Relaxed structures from a DFT study of interstitial C near the interface of SiO2 on 4H-SiC(11-20)

They can include metastable forms and reference structures, such as a clean host or a free molecule. Learned potentials proposed many of the starting structures, and made any amorphous part.

A periodic cell (C161H8O114Si212), relaxed in HSE06:
495
Lattice="10.6618 10.0772 0 -10.6618 10.0772 0 0.455 0.5969 26.1351" pbc="T T T"
C 8.102 12.192 0.546
C 6.417 9.511 0.615
Si -7.865 10.226 0.648
Si 2.796 10.22 0.625
C -7.849 12.15 0.627
C 2.825 12.147 0.59
C -2.561 12.169 0.568
Si 4.579 5.177 0.74
C -6.112 7.073 0.678
C 4.546 7.066 0.654
Si -4.317 7.606 0.708
Si 6.342 7.608 0.666
C -4.245 9.495 0.687
Si 8.115 10.286 0.73
Si 4.567 15.263 0.74
C -0.612 17.297 0.749
Si 1.018 2.634 0.801
C 0.933 4.528 0.807
C -4.329 4.593 0.843
Si -0.741 5.345 0.816
C -0.613 7.21 0.765
C -9.585 9.513 0.773
C 1.073 9.507 0.761
Si -2.548 10.266 0.757
Si 1.023 12.707 0.78
Si -4.333 12.787 0.803
Si 6.328 12.801 0.785
C 0.935 14.604 0.794
C -4.321 14.658 0.846
Si -0.738 15.426 0.8
Si 1.169 7.663 0.911
Si 1.174 17.745 0.907
Si 0.122 0.167 2.24
Si -1.646 2.723 2.156
C 7.269 7.102 2.228
Si 3.72 7.706 2.249
C -6.991 9.611 2.216
C 3.672 9.61 2.195
C 9.011 9.655 2.241
Si -5.217 10.216 2.198
Si 0.127 10.242 2.237
Si 5.447 10.218 2.163
Si -6.969 12.74 2.212
Si 3.696 12.738 2.19
Si -1.642 12.799 2.156
Si -1.617 17.845 2.24
C 0.111 2.05 2.283
C 3.685 4.547 2.256
C -1.637 4.611 2.29
Si -3.412 5.214 2.332
Si 1.913 5.158 2.306
C -3.386 7.091 2.252
Si -6.945 7.709 2.264
Si -1.614 7.762 2.256
C -1.642 9.647 2.257
C -5.208 12.105 2.285
C 0.119 12.127 2.272
C 5.459 12.107 2.266
C 3.682 14.622 2.253
C -1.633 14.692 2.28
Si 1.911 15.234 2.3
Si -3.41 15.295 2.326
C 1.986 7.028 2.386
C 1.983 17.104 2.386
C -4.305 9.611 3.749
C 6.354 9.612 3.726
Si 2.801 10.24 3.749
C 2.792 12.132 3.742
C -2.531 12.161 3.734
C 8.128 12.16 3.731
Si 1.009 2.677 3.809
C -4.317 4.564 3.826
C 1.016 4.558 3.83
Si -0.75 5.209 3.819
Si 4.579 5.197 3.791
C -6.049 7.095 3.785
C -0.742 7.109 3.796
C 4.614 7.096 3.775
Si -4.282 7.727 3.782
Si 1.038 7.717 3.833
Si 6.38 7.728 3.767
C -9.638 9.606 3.775
C 1.029 9.606 3.771
Si -7.866 10.242 3.763
Si -2.536 10.269 3.776
Si 8.123 10.269 3.766
C -7.874 12.133 3.761
Si -4.313 12.756 3.799
Si 1.011 12.754 3.799
Si 6.346 12.753 3.79
C -4.313 14.646 3.826
C 1.015 14.635 3.826
Si -0.751 15.288 3.813
Si 4.576 15.273 3.789
C -0.747 17.189 3.787
Si 1.034 17.794 3.831
Si 0.129 0.167 5.314
C 0.124 2.057 5.335
Si -1.648 2.691 5.297
C -1.646 4.577 5.336
C 3.687 4.572 5.323
Si -3.42 5.205 5.341
Si 1.914 5.202 5.342
C -3.406 7.101 5.319
C 7.255 7.103 5.31
Si -6.964 7.723 5.313
Si -1.637 7.732 5.322
Si 3.701 7.722 5.306
C -6.976 9.613 5.301
C -1.648 9.623 5.308
C 3.689 9.611 5.289
C 9.011 9.623 5.302
Si -5.201 10.243 5.296
Si 0.132 10.245 5.31
Si 5.462 10.242 5.283
C -5.203 12.135 5.328
C 0.125 12.134 5.327
C 5.459 12.133 5.318
Si -6.98 12.76 5.307
Si -1.647 12.77 5.297
Si 3.682 12.759 5.291
C 3.685 14.649 5.319
C -1.644 14.657 5.334
Si -3.419 15.285 5.34
Si 1.913 15.28 5.34
Si -1.638 17.81 5.317
C 1.926 7.097 5.351
C 1.922 17.175 5.352
C -6.076 7.103 6.842
C 4.588 7.101 6.836
Si -4.303 7.729 6.844
Si 6.36 7.728 6.839
C -4.312 9.617 6.836
C 1.021 9.617 6.846
C 6.351 9.616 6.827
Si -7.867 10.247 6.842
Si 2.797 10.246 6.83
Si -2.537 10.252 6.841
Si 8.125 10.25 6.839
C -7.87 12.141 6.849
C -2.54 12.145 6.838
C 2.792 12.14 6.828
C 8.123 12.143 6.837
C -0.746 17.185 6.85
Si 1.015 2.688 6.867
C -4.312 4.575 6.864
C 1.021 4.575 6.867
Si -0.752 5.211 6.858
Si 4.579 5.207 6.855
C -0.745 7.107 6.852
Si 1.03 7.729 6.866
C -9.643 9.617 6.852
Si -4.316 12.766 6.86
Si 1.016 12.765 6.859
Si 6.347 12.763 6.852
C -4.31 14.654 6.866
C 1.021 14.653 6.868
Si -0.752 15.289 6.858
Si 4.578 15.285 6.85
Si 1.028 17.806 6.868
C 0.126 2.068 8.407
Si -1.65 2.692 8.38
C -1.645 4.58 8.381
C 3.687 4.578 8.388
Si -3.419 5.211 8.387
Si 1.914 5.211 8.392
C -3.411 7.106 8.373
C 1.922 7.107 8.39
C 7.253 7.107 8.372
Si -6.968 7.73 8.371
Si -1.638 7.734 8.379
Si 3.696 7.728 8.365
C -6.98 9.62 8.378
C -1.649 9.623 8.374
C 3.685 9.617 8.366
C 9.014 9.621 8.375
Si 5.459 10.248 8.368
Si -5.205 10.251 8.374
Si 0.127 10.255 8.38
Si 10.789 10.252 8.388
C -5.207 12.144 8.398
C 0.123 12.148 8.397
C 5.457 12.141 8.386
Si -6.983 12.768 8.391
Si -1.651 12.773 8.38
Si 3.681 12.766 8.364
C -1.642 14.66 8.385
C 3.687 14.655 8.38
Si -3.417 15.29 8.39
Si 1.915 15.289 8.395
C 1.921 17.184 8.394
Si -1.636 17.81 8.38
Si 1.012 2.697 9.95
C -4.312 4.578 9.915
C 1.022 4.583 9.919
Si -0.752 5.215 9.904
Si 4.579 5.212 9.921
C -6.071 7.104 9.89
C -0.739 7.11 9.906
C 4.593 7.105 9.884
Si -4.298 7.733 9.901
Si 1.031 7.74 9.915
Si 6.367 7.734 9.903
C -9.649 9.627 9.926
C -4.318 9.624 9.906
C 1.013 9.631 9.915
C 6.346 9.623 9.906
Si -7.873 10.25 9.918
Si -2.542 10.256 9.905
Si 2.79 10.252 9.901
Si 8.122 10.251 9.909
C -7.875 12.144 9.935
C 2.787 12.143 9.888
C 8.12 12.145 9.916
C -2.546 12.15 9.917
Si -4.322 12.774 9.936
Si 1.016 12.776 9.935
Si 6.343 12.767 9.926
C -4.306 14.661 9.923
C 1.03 14.662 9.93
Si -0.743 15.294 9.909
Si 4.581 15.286 9.91
C -0.736 17.188 9.909
Si 1.033 17.813 9.922
C -1.655 4.583 11.421
Si -3.42 5.209 11.437
Si 1.917 5.227 11.441
C -3.383 7.104 11.418
C 1.929 7.121 11.439
C 7.286 7.115 11.425
Si -6.959 7.721 11.417
Si -1.617 7.746 11.434
Si 3.706 7.733 11.405
C -1.654 9.632 11.431
C 3.676 9.618 11.435
C 9.008 9.63 11.442
Si -5.221 10.257 11.439
Si 0.119 10.275 11.449
Si 5.442 10.259 11.441
Si -1.651 12.78 11.446
Si 3.671 12.762 11.416
C 3.697 14.644 11.442
C -1.625 14.666 11.436
Si -3.404 15.296 11.443
C 1.931 17.189 11.447
Si -1.608 17.821 11.444
C 0.119 2.086 11.511
Si -1.659 2.697 11.452
C 3.689 4.585 11.46
C -6.987 9.614 11.451
Si 10.783 10.265 11.465
C 5.446 12.149 11.465
C -5.219 12.151 11.486
C 0.117 12.172 11.491
Si -6.992 12.78 11.471
Si 1.935 15.295 11.458
Si -0.76 5.247 12.919
C -6.01 7.038 12.879
C 4.661 7.081 12.861
Si -4.275 7.736 12.924
Si 6.387 7.757 12.932
C -4.346 9.619 12.949
C 2.743 12.119 12.892
Si -0.695 15.318 12.94
C -4.29 4.574 12.995
C 1 4.64 12.961
Si 4.606 5.216 12.999
C -0.72 7.13 12.973
Si 1.058 7.779 12.973
C 0.993 9.646 12.979
C 6.31 9.644 12.973
Si -7.895 10.233 12.994
Si -2.572 10.235 12.961
Si 2.767 10.239 12.971
Si 8.084 10.237 12.972
C -7.917 12.116 13.013
C -2.552 12.133 12.98
C 8.085 12.133 12.983
Si -4.301 12.773 13.017
Si 1.031 12.811 13.038
Si 6.328 12.767 13.021
C -4.282 14.656 12.985
C 1.094 14.709 13.025
Si 4.596 15.238 12.983
C -0.704 17.2 12.984
Si 1.076 17.83 12.997
C 0.999 19.706 12.998
Si 1.01 2.744 13.064
Si -1.69 2.745 14.429
C -1.644 4.624 14.446
C 3.559 4.63 14.402
Si 1.88 5.397 14.439
Si -6.798 7.68 14.376
Si 3.85 7.676 14.372
C -1.675 9.574 14.443
Si 3.573 12.676 14.415
Si -6.952 12.828 14.403
Si -1.648 12.821 14.424
C -1.596 14.698 14.439
Si -3.351 15.369 14.438
Si -3.387 5.31 14.468
C -3.404 7.167 14.471
C 7.256 7.152 14.48
C 2.042 7.258 14.491
Si -1.648 7.719 14.496
C -6.942 9.519 14.462
C 3.713 9.525 14.469
C 8.984 9.563 14.452
Si -5.21 10.196 14.518
Si 0.034 10.24 14.483
Si 10.692 10.226 14.496
C 2.082 17.297 14.514
Si -1.646 17.782 14.506
C 0.054 2.053 14.578
Si 5.443 10.221 14.563
C -5.205 12.095 14.571
C 0.095 12.133 14.57
C 5.36 12.122 14.551
C 3.728 14.58 14.567
Si 2.001 15.415 14.572
H -2.168 9.952 15.344
H 8.488 9.936 15.355
H 2.884 12.165 15.614
O 0.937 5.084 15.727
O -5.906 7.27 15.716
O 4.75 7.255 15.706
C 3.754 3.954 15.787
O -4.234 5.019 15.831
O -0.975 6.943 15.821
O -7.605 9.517 15.764
O -4.463 9.463 15.788
O 0.554 9.505 15.841
O 3.054 9.488 15.775
O 6.196 9.454 15.811
O 5.478 12.777 15.844
O -4.121 14.962 15.789
O 0.973 15.158 15.799
O -0.959 17.013 15.827
O 0.564 19.553 15.846
Si -0.662 5.337 15.867
Si -4.367 7.821 15.943
Si 6.281 7.806 15.946
Si 1.767 8.439 15.934
O -4.718 12.441 15.882
Si -0.633 15.409 15.879
Si 1.794 18.505 15.94
O 0.36 2.445 15.959
O -2.119 12.422 15.954
O 8.474 12.439 15.96
O 0.401 12.53 15.953
Si 4.99 14.363 15.966
Si -5.189 13.926 16.39
H 2.962 4.122 16.508
Si -0.945 2.832 16.917
Si -0.9 12.907 16.919
O -1.033 4.45 17.182
O -1.02 14.523 17.188
O 1.632 7.667 17.338
O 1.692 17.708 17.331
O -3.718 7.479 17.393
O 6.932 7.457 17.397
O 4.364 14.687 17.404
O -5.125 14.313 17.933
O -0.922 2.105 18.321
O -0.929 12.194 18.334
Si 1.659 7.889 18.935
Si -3.494 8.072 18.895
Si 7.15 8.059 18.896
Si 1.718 17.898 18.931
O -2.073 8.848 18.966
O 8.577 8.831 18.977
Si 4.539 14.395 18.973
O -4.8 8.984 19.146
O 5.838 8.969 19.136
O -7.401 8.162 19.233
O 3.213 8.178 19.246
O -6.937 12.969 19.152
Si -6.062 14.304 19.218
O 0.567 9.021 19.323
O 3.868 12.997 19.322
O 6.102 14.36 19.346
O 0.583 18.989 19.3
O 3.582 5.438 19.482
O 3.885 10.535 19.62
O -6.737 10.519 19.673
O 1.313 6.575 19.83
O 3.794 15.513 19.845
O 1.42 16.576 19.827
Si -1.314 2.124 19.882
Si -6.226 9.036 19.882
Si 4.405 9.056 19.862
Si -1.374 12.267 19.879
Si -0.884 9.266 19.997
Si -0.852 19.279 19.979
O -3.446 7.025 20.116
O 7.2 6.996 20.109
O 7.802 12.553 20.11
O -2.908 12.73 20.068
Si 3.304 11.848 20.269
Si -7.296 11.866 20.253
O 1.698 11.977 20.292
O 1.769 1.812 20.425
O 9.661 10.734 20.412
O -1.136 10.789 20.434
O -5.026 14.329 20.408
Si 2.453 5.73 20.62
Si 6.879 13.757 20.629
O -0.428 3.174 20.72
O -0.473 13.292 20.737
Si 2.496 15.795 20.764
Si -3.693 13.739 21.053
O 1.834 4.365 21.215
Si 1.05 2.957 21.309
O -2.926 4.842 21.326
Si 1.011 13.042 21.299
O 1.814 14.445 21.309
O -0.924 8.483 21.401
O -6.071 8.633 21.432
O 4.579 8.662 21.416
O -0.909 18.517 21.391
O -2.798 14.998 21.458
Si -3.465 6.334 21.578
Si -3.449 16.461 21.608
O -6.643 12.151 21.692
O 5.826 13.284 21.733
O 3.711 11.886 21.829
O 3.098 6.535 21.872
O 3.038 16.66 22.027
O -4.972 6.374 22.178
O 5.709 6.416 22.206
Si -6.242 7.353 22.403
Si 4.409 7.359 22.358
O -4.248 13.062 22.374
O -2.494 6.976 22.695
Si 5.005 12.293 22.683
O -2.541 17.165 22.737
O 1.067 2.381 22.824
Si -1.652 8.344 22.826
Si -5.524 12.216 22.833
O 1.023 12.409 22.794
Si -1.642 18.49 22.822
O 5.898 11.011 23.024
O 8.03 9.641 23.135
O -2.685 9.521 23.181
O -4.869 10.794 23.17
O -6.266 7.87 23.929
O 4.311 7.856 23.889
Si 7.2 10.762 23.947
O -0.518 8.268 23.984
Si -3.492 10.636 24.02
O 8.073 12.127 23.966
O 4.542 13.015 24.039
O -0.503 18.395 23.971
O -0.621 3.784 24.08
O -2.592 11.987 24.064
O -6.187 12.884 24.126
O -0.654 13.784 24.078
Si 0.867 3.179 24.205
Si 0.848 13.204 24.185
O 2.228 4.066 24.398
O 2.21 14.099 24.367
O -3.067 4.57 24.47
O -3.065 14.587 24.496
Si -2.014 3.317 24.784
Si -2.036 13.314 24.802
Si 3.633 13.747 25.136
Si 3.628 3.655 25.177
Si -6.702 8.344 25.399
Si 3.938 8.327 25.377
Si -0.366 8.955 25.432
O 6.488 10.466 25.4
Si -0.352 19.064 25.425
Si -2.892 5.791 25.546
O -3.209 7.41 25.506
O 7.449 7.381 25.486
O -6.806 9.978 25.509
O 3.861 9.965 25.488
O 9.153 10.114 25.547
O -4.204 10.391 25.479
Si -2.882 15.837 25.539
O 4.342 5.069 25.557
O 0.948 9.946 25.56
O -1.54 10.059 25.577
O 4.312 15.169 25.558
O 0.97 20.038 25.565
O 0.767 2.467 25.658
O -1.285 5.638 25.718
O 2.455 7.729 25.727
O 0.768 12.519 25.653
O -1.272 15.712 25.696
O 2.472 17.817 25.727
H -4.644 12.938 25.773
H 6.015 12.966 25.751
H 1.909 5.521 26.069
H 1.916 15.601 26.059

A periodic cell (C161H8O114Si212, charge -1, net moment 1 μB), relaxed in HSE06:
495
Lattice="10.6618 10.0772 0 -10.6618 10.0772 0 0.455 0.5969 26.1351" pbc="T T T"
C -2.557 12.184 0.547
C 8.105 12.195 0.545
C -4.242 9.512 0.642
C 6.419 9.518 0.62
Si -7.861 10.228 0.645
Si 2.8 10.226 0.627
C -7.845 12.149 0.621
C 2.825 12.151 0.59
Si 4.575 5.183 0.74
C -6.113 7.075 0.668
C 4.551 7.072 0.665
Si -4.319 7.616 0.685
Si 6.344 7.618 0.677
Si -2.543 10.28 0.738
Si 8.118 10.29 0.735
Si 4.569 15.264 0.734
Si 1.018 2.631 0.786
C 0.933 4.528 0.792
C -4.328 4.596 0.834
Si -0.74 5.35 0.805
C -0.61 7.218 0.752
C -9.581 9.514 0.772
C 1.078 9.511 0.755
Si 1.024 12.711 0.777
Si -4.329 12.799 0.793
Si 6.33 12.804 0.781
C 0.935 14.608 0.791
C -4.323 14.669 0.842
Si -0.739 15.43 0.804
C -0.611 17.3 0.757
Si 1.177 7.668 0.898
Si 1.175 17.747 0.909
Si 0.125 0.17 2.24
Si -1.645 2.728 2.154
C -3.389 7.103 2.235
C 7.272 7.106 2.233
Si -1.614 7.768 2.245
C -6.987 9.613 2.21
C 3.673 9.614 2.196
C -1.643 9.654 2.242
C 9.014 9.657 2.243
Si -5.214 10.223 2.179
Si 0.128 10.245 2.231
Si 5.448 10.223 2.166
Si -6.967 12.742 2.208
Si 3.696 12.742 2.19
Si -1.642 12.803 2.15
C 3.682 14.626 2.248
Si -1.616 17.848 2.248
C 0.113 2.053 2.274
C 3.684 4.548 2.253
C -1.636 4.618 2.281
Si -3.413 5.221 2.323
Si 1.911 5.159 2.298
Si -6.943 7.71 2.26
Si 3.719 7.709 2.254
C -5.204 12.11 2.275
C 0.119 12.13 2.266
C 5.459 12.111 2.263
C -1.635 14.695 2.281
Si 1.911 15.236 2.299
Si -3.411 15.3 2.328
C 1.985 7.029 2.377
C 1.985 17.106 2.386
C -4.306 9.614 3.734
C 6.354 9.615 3.727
Si 2.799 10.242 3.749
C 2.79 12.134 3.739
C -2.532 12.164 3.726
C 8.129 12.163 3.727
Si 1.009 2.678 3.805
C -4.317 4.569 3.819
C 1.014 4.559 3.823
Si -0.752 5.212 3.815
Si 4.576 5.198 3.79
C -6.049 7.097 3.78
C -0.745 7.112 3.787
C 4.612 7.097 3.775
Si -4.283 7.73 3.774
Si 1.036 7.718 3.827
Si 6.378 7.73 3.772
C -9.636 9.608 3.773
C 1.027 9.607 3.764
Si -7.864 10.243 3.76
Si -2.537 10.271 3.767
Si 8.124 10.271 3.769
C -7.873 12.134 3.754
Si -4.314 12.758 3.796
Si 1.01 12.755 3.798
Si 6.347 12.756 3.788
C -4.315 14.647 3.824
C 1.014 14.636 3.823
Si -0.752 15.289 3.816
Si 4.576 15.275 3.787
C -0.746 17.191 3.79
Si 1.035 17.796 3.833
Si 0.129 0.168 5.315
C 0.124 2.058 5.331
Si -1.649 2.692 5.297
C -1.648 4.579 5.33
C 3.684 4.572 5.317
Si -3.422 5.207 5.338
Si 1.911 5.202 5.341
C -3.409 7.103 5.311
C 1.922 7.098 5.345
C 7.253 7.103 5.312
Si -6.964 7.723 5.311
Si -1.64 7.733 5.318
Si 3.698 7.723 5.306
C -6.976 9.612 5.297
C -1.651 9.624 5.3
C 3.686 9.612 5.286
C 9.011 9.624 5.302
Si -5.202 10.244 5.291
Si 0.13 10.245 5.307
Si 5.46 10.242 5.286
C -5.204 12.136 5.323
C 0.122 12.135 5.322
C 5.458 12.135 5.314
Si -6.982 12.76 5.305
Si -1.65 12.77 5.296
Si 3.68 12.759 5.291
C 3.683 14.65 5.315
C -1.647 14.657 5.333
Si -3.422 15.285 5.345
Si 1.91 15.28 5.341
Si -1.64 17.81 5.321
C 1.921 17.175 5.35
C -6.079 7.101 6.838
C -0.75 7.106 6.846
C 4.583 7.101 6.831
Si -4.306 7.728 6.842
Si 6.356 7.726 6.845
C -4.315 9.617 6.83
C 1.016 9.617 6.841
C 6.348 9.615 6.827
Si -7.868 10.246 6.843
Si 2.794 10.245 6.83
Si 8.123 10.249 6.842
Si -2.541 10.252 6.838
C -7.871 12.139 6.843
C -2.544 12.144 6.834
C 2.788 12.14 6.824
C 8.122 12.142 6.835
Si 1.014 2.687 6.869
C -4.315 4.574 6.859
C 1.017 4.575 6.865
Si -0.755 5.21 6.859
Si 4.574 5.206 6.853
Si 1.026 7.728 6.865
C -9.645 9.616 6.85
Si -4.32 12.765 6.864
Si 1.011 12.764 6.859
Si 6.344 12.762 6.854
C -4.314 14.653 6.87
C 1.017 14.652 6.866
Si -0.757 15.288 6.862
Si 4.575 15.283 6.851
C -0.749 17.184 6.851
Si 1.025 17.805 6.87
C 0.125 2.067 8.409
Si -1.651 2.689 8.384
C -1.649 4.577 8.379
C 3.682 4.575 8.376
Si -3.422 5.207 8.387
Si 1.909 5.21 8.397
C -3.416 7.103 8.369
C 1.915 7.106 8.387
C 7.248 7.104 8.376
Si -6.972 7.726 8.372
Si -1.642 7.731 8.379
Si 3.691 7.727 8.364
C -6.982 9.615 8.377
C -1.655 9.621 8.369
C 3.679 9.617 8.362
C 9.013 9.619 8.375
Si -5.208 10.248 8.377
Si 5.455 10.244 8.372
Si 0.121 10.252 8.38
Si 10.788 10.251 8.392
C -5.21 12.142 8.4
C 0.117 12.146 8.392
C 5.453 12.138 8.384
Si -6.987 12.765 8.391
Si -1.658 12.77 8.381
Si 3.675 12.764 8.367
C -1.648 14.657 8.386
C 3.681 14.652 8.377
Si -3.423 15.287 8.403
Si 1.909 15.287 8.397
C 1.917 17.181 8.391
Si -1.641 17.807 8.385
C -4.317 4.57 9.911
C 1.019 4.584 9.926
Si -0.755 5.211 9.907
Si 4.57 5.21 9.911
C -6.078 7.094 9.887
C -0.746 7.107 9.902
C 4.583 7.103 9.874
Si -4.306 7.726 9.901
Si 1.026 7.737 9.919
Si 6.359 7.726 9.913
C -9.649 9.622 9.926
C -4.324 9.617 9.907
C 1.004 9.63 9.911
C 6.344 9.617 9.906
Si -7.873 10.247 9.923
Si 8.12 10.246 9.914
Si -2.549 10.252 9.906
Si 2.781 10.255 9.9
C -7.874 12.139 9.929
C -2.553 12.146 9.914
C 2.776 12.143 9.884
C 8.119 12.14 9.916
Si 1.004 12.775 9.935
Si 6.34 12.76 9.929
C -4.313 14.658 9.937
C 1.02 14.66 9.928
Si -0.756 15.29 9.916
Si 4.575 15.276 9.913
C -0.739 17.184 9.908
Si 1.03 17.808 9.924
Si 1.015 2.696 9.959
Si -4.328 12.769 9.95
C -1.659 4.574 11.419
C 3.68 4.571 11.429
Si -3.424 5.195 11.438
C -3.394 7.09 11.412
C 1.92 7.128 11.445
C 7.286 7.11 11.435
Si -6.962 7.708 11.419
Si -1.632 7.739 11.432
Si 3.7 7.757 11.403
C -1.663 9.629 11.429
C 3.668 9.63 11.419
C 9.012 9.625 11.443
Si 0.11 10.282 11.448
Si 5.439 10.25 11.445
Si 3.661 12.742 11.424
C 3.689 14.628 11.44
C -1.642 14.661 11.443
C 1.927 17.178 11.445
Si -1.612 17.814 11.447
C 0.125 2.083 11.521
Si -1.656 2.689 11.456
Si 1.913 5.23 11.462
C -6.986 9.598 11.454
Si -5.224 10.246 11.452
C -5.219 12.14 11.498
C 5.441 12.14 11.462
C 0.099 12.175 11.485
Si -6.989 12.771 11.477
Si -1.671 12.776 11.452
Si -3.424 15.29 11.479
Si 1.929 15.283 11.46
Si 0.124 20.339 11.47
C 4.678 7.143 12.81
Si -0.762 5.236 12.923
Si 4.573 5.306 12.911
C -6.016 7.013 12.875
Si -4.282 7.711 12.926
Si 6.383 7.773 12.941
C 2.733 12.089 12.898
Si -0.704 15.307 12.943
C 0.999 4.633 12.987
C -0.744 7.122 12.961
Si 1.025 7.812 12.969
C -4.346 9.588 12.955
C 0.974 9.669 12.973
C 6.321 9.65 12.972
Si -7.89 10.226 12.997
Si -2.581 10.227 12.965
Si 2.785 10.186 12.998
Si 8.089 10.232 12.977
C -7.891 12.12 12.985
C -2.582 12.129 12.982
C 8.086 12.125 12.981
Si 6.322 12.744 13.026
Si 1.022 12.791 13.038
C 6.366 14.629 12.992
C -4.332 14.656 13.039
C 1.085 14.69 13.021
Si 4.59 15.216 12.983
C -0.707 17.189 12.982
Si 1.071 17.817 12.996
C 1.005 19.695 12.999
Si 1.036 2.741 13.086
Si -4.35 12.756 13.073
Si -1.685 2.733 14.425
C -1.648 4.61 14.447
C 3.576 5.296 14.446
Si -6.805 7.641 14.379
C -1.683 9.559 14.446
Si 3.562 12.652 14.417
Si -1.674 12.819 14.419
C -1.607 14.694 14.438
Si -3.389 5.282 14.463
Si 1.8 5.523 14.463
C -3.41 7.135 14.474
C 7.248 7.155 14.503
C 1.913 7.354 14.498
Si 3.845 7.379 14.469
Si -1.659 7.703 14.494
C 3.734 9.4 14.477
C -6.931 9.476 14.477
C 8.997 9.552 14.453
Si 0.021 10.245 14.493
Si 10.705 10.216 14.5
C 5.343 12.094 14.548
Si -3.367 15.369 14.496
C 2.071 17.262 14.505
Si -1.648 17.77 14.507
C 0.06 2.042 14.593
Si -5.176 10.124 14.558
Si 5.424 10.181 14.565
C -5.194 11.974 14.633
C 0.065 12.134 14.569
Si -7.042 12.442 14.611
C 3.72 14.559 14.566
Si 1.991 15.386 14.567
C 3.994 4.072 15.054
H -2.18 9.934 15.347
H 8.495 9.928 15.351
H 2.865 12.16 15.619
O -5.909 7.197 15.709
H -7.726 11.682 15.676
O -4.236 4.992 15.83
O 0.914 5.082 15.758
O -1.009 6.933 15.833
O -7.557 9.386 15.802
O -4.452 9.379 15.827
O 3.05 9.505 15.763
O 6.261 9.505 15.818
O 5.466 12.752 15.843
O 0.967 15.13 15.799
O -0.946 17 15.822
O 0.598 19.541 15.84
Si -0.682 5.328 15.882
O 4.807 7.322 15.859
Si 1.75 8.498 15.929
O 0.54 9.579 15.886
O -2.168 12.418 15.944
O 8.451 12.425 15.947
O -3.992 14.918 15.928
Si -0.638 15.392 15.878
Si 1.789 18.449 15.939
O 0.331 2.433 15.983
Si -4.374 7.744 15.963
Si 6.324 7.862 15.991
O -4.881 12.436 15.979
O 0.357 12.527 15.957
Si 4.984 14.338 15.961
Si -5.306 14.016 16.195
Si -0.984 2.822 16.921
Si -0.949 12.897 16.916
O -1.076 4.438 17.191
O -1.038 14.513 17.191
O 1.656 7.685 17.325
O 1.65 17.66 17.333
O -3.758 7.44 17.443
O 7.042 7.519 17.421
O 4.375 14.664 17.411
O -5.926 14.473 17.596
O -0.995 2.092 18.328
O -0.987 12.179 18.332
Si 1.724 7.828 18.921
Si -3.525 8.104 18.914
Si 7.232 8.09 18.928
Si 1.75 17.834 18.928
O -2.074 8.835 18.983
O 8.643 8.897 19.012
Si 4.569 14.344 18.97
O -4.817 9.063 19.149
O -7.335 8.012 19.18
O 3.295 8.065 19.247
O 5.894 8.966 19.182
Si -5.984 14.302 19.162
O 0.614 8.937 19.343
O 3.924 12.926 19.298
O 6.135 14.312 19.338
O 0.663 18.956 19.363
O -6.384 12.795 19.498
O 3.834 10.46 19.584
O -7.025 10.387 19.708
O -4.494 14.552 19.689
O 1.389 6.508 19.81
O 1.441 16.51 19.819
Si -1.311 2.119 19.902
O 3.647 5.227 19.851
Si -6.266 8.999 19.86
Si 4.436 9.016 19.857
Si -1.33 12.209 19.902
O 3.824 15.43 19.881
Si -0.842 9.208 19.99
Si -0.778 19.294 20.014
O -3.334 17.111 20.148
O -3.513 7.073 20.153
Si 3.326 11.798 20.246
O 7.802 12.5 20.2
O -2.859 12.583 20.216
O 1.821 2.136 20.267
Si -7.289 11.804 20.349
O 1.725 11.962 20.291
O -1.008 10.74 20.432
O 9.789 10.76 20.442
Si 6.892 13.744 20.65
O -0.462 3.226 20.705
O -0.435 13.271 20.721
Si 2.437 5.735 20.778
Si 2.518 15.751 20.77
Si -3.703 13.787 20.859
Si 1.01 3.049 21.32
O -2.927 4.861 21.314
Si 1.037 13.015 21.305
O 1.838 14.414 21.346
O -0.918 8.424 21.394
O -6.064 8.599 21.41
O 4.598 8.688 21.431
O -0.888 18.522 21.42
O 1.675 4.504 21.476
O -2.825 14.949 21.535
Si -3.488 6.342 21.593
Si -3.426 16.444 21.617
O 3.751 11.837 21.802
O 5.823 13.312 21.758
O -6.91 11.808 21.912
O -4.752 13.27 21.945
O 3.057 6.634 21.977
O 3.034 16.645 22.024
O 5.695 6.404 22.137
O -4.986 6.347 22.215
Si -6.25 7.34 22.401
Si 4.433 7.389 22.376
O -2.526 6.995 22.715
Si 5.015 12.283 22.678
O 1.019 2.339 22.786
Si -1.648 8.343 22.82
Si -5.627 12.224 22.776
O 1.03 12.387 22.805
O -2.539 17.148 22.765
Si -1.638 18.476 22.837
O 5.924 11.015 23.022
O 8.037 9.63 23.148
O -4.747 10.923 23.062
O -2.637 9.563 23.162
O -6.28 7.885 23.918
O 4.406 7.876 23.914
O -0.515 8.267 23.981
Si -3.435 10.704 23.975
Si 7.217 10.76 23.952
O -2.58 12.085 23.972
O 8.096 12.121 23.968
O 4.526 12.986 24.036
O -0.503 18.379 23.99
O -0.605 3.784 24.083
O -6.12 12.91 24.135
O -0.624 13.833 24.073
Si 0.873 3.143 24.179
Si 0.861 13.212 24.18
O 2.246 4.013 24.37
O 2.22 14.105 24.364
O -3.059 4.564 24.464
O -3.065 14.622 24.481
Si -2 3.317 24.784
Si -2.014 13.367 24.783
Si 3.639 13.742 25.134
Si 3.643 3.649 25.171
Si -6.706 8.347 25.393
Si 3.963 8.34 25.385
Si -0.361 8.969 25.421
O -4.168 10.452 25.426
O 6.496 10.474 25.403
Si -0.351 19.062 25.434
Si -2.892 5.792 25.534
O -3.213 7.411 25.489
O 7.453 7.402 25.492
O -6.792 9.983 25.506
O 3.874 9.977 25.492
O -1.521 10.097 25.548
O 4.321 15.165 25.549
Si -2.886 15.86 25.539
O 0.773 2.451 25.645
O 4.329 5.077 25.559
O 0.959 9.95 25.551
O 9.155 10.115 25.553
O 0.768 12.526 25.647
O 0.972 20.035 25.565
O -1.285 5.645 25.708
O 2.473 7.741 25.714
H 6.018 12.968 25.746
O -1.277 15.72 25.703
O 2.47 17.821 25.725
H -4.64 12.957 25.764
H 1.911 5.521 26.054
H 1.913 15.604 26.056
